Relaxed structures: Im-3m Ta(110) on P63/mmc Ru(0001)

5 cells of Ta(110) on 6 of Ru(0001), with [1-13] along [11-20]; the film is strained by +0.4% and −1.7% in the plane and +0.7% along its normal. The learned potential PET-MAD placed the film on the substrate, for up to three pairs of terminations. DFT then relaxed up to 6 Å on each side of the interface, with the rest of the substrate held and the rest of the film rigid, and the same atoms of each slab alone.

The interface (Ru36Ta25), relaxed in r2SCAN+rVV10:
61
Lattice="-5.3983 0 0 1.3496 -7.0126 0 0 0 35.84" pbc="T T F"
Ru -4.048 -5.455 6.856
Ru -1.349 -5.455 6.856
Ru -2.698 -3.118 6.856
Ru 0.001 -3.118 6.856
Ru -4.048 -0.78 6.856
Ru -1.349 -0.78 6.856
Ru -2.699 -6.233 8.908
Ru 0 -6.233 8.908
Ru -4.049 -3.896 8.908
Ru -1.349 -3.896 8.908
Ru -2.699 -1.558 8.908
Ru 0 -1.558 8.908
Ru -4.049 -5.455 11.059
Ru -1.35 -5.455 11.059
Ru -2.7 -3.118 11.059
Ru -0.001 -3.118 11.059
Ru -4.049 -0.78 11.059
Ru -1.35 -0.78 11.059
Ru -2.699 -6.23 13.187
Ru 0.007 -6.22 13.19
Ru -4.049 -3.885 13.2
Ru -1.36 -3.897 13.19
Ru -2.708 -1.554 13.189
Ru -0.015 -1.558 13.181
Ru -1.337 -5.473 15.307
Ru -4.022 -5.434 15.308
Ru -2.694 -3.096 15.306
Ru -0.02 -3.147 15.297
Ru -4.083 -0.794 15.281
Ru -1.362 -0.758 15.305
Ru -2.662 -6.277 17.415
Ru -1.407 -3.963 17.446
Ru -4.03 -3.816 17.427
Ru -0.115 -1.629 17.387
Ru -2.748 -1.456 17.429
Ru 0.108 -6.159 17.469
Ta -0.782 -6.643 19.744
Ta -3.188 -5.202 19.706
Ta -0.134 -3.792 19.704
Ta -2.547 -2.462 19.724
Ta -4.941 -0.959 19.715
Ta 0.766 -5.912 22.08
Ta -1.638 -4.496 22.064
Ta -4.074 -3.115 22.061
Ta -1.085 -1.7 22.066
Ta -3.533 -0.295 22.05
Ta -0.696 -6.606 24.393
Ta -3.126 -5.204 24.393
Ta -0.156 -3.801 24.393
Ta -2.586 -2.398 24.393
Ta -5.015 -0.996 24.393
Ta 0.788 -5.904 26.769
Ta -1.641 -4.502 26.769
Ta -4.071 -3.099 26.769
Ta -1.102 -1.697 26.769
Ta -3.531 -0.294 26.769
Ta -0.698 -6.61 28.992
Ta -3.127 -5.207 28.992
Ta -0.158 -3.805 28.992
Ta -2.587 -2.402 28.992
Ta -5.017 -1 28.992

The strained slab of Im-3m Ta(110) alone (Ta25), relaxed in r2SCAN+rVV10:
25
Lattice="-5.3983 0 0 1.3496 -7.0126 0 0 0 22.4" pbc="T T F"
Ta -0.696 -6.619 6.616
Ta -3.126 -5.217 6.617
Ta -0.157 -3.814 6.616
Ta -2.585 -2.411 6.616
Ta -5.016 -1.01 6.616
Ta 0.788 -5.919 8.86
Ta -1.641 -4.516 8.86
Ta -4.07 -3.114 8.859
Ta -1.101 -1.711 8.861
Ta -3.53 -0.309 8.859
Ta -0.696 -6.62 11.202
Ta -3.125 -5.218 11.202
Ta -0.156 -3.815 11.202
Ta -2.585 -2.413 11.202
Ta -5.014 -1.01 11.202
Ta 0.788 -5.918 13.578
Ta -1.641 -4.516 13.578
Ta -4.07 -3.113 13.578
Ta -1.101 -1.711 13.578
Ta -3.53 -0.308 13.578
Ta -0.697 -6.624 15.801
Ta -3.127 -5.221 15.801
Ta -0.157 -3.819 15.801
Ta -2.587 -2.416 15.801
Ta -5.016 -1.014 15.801
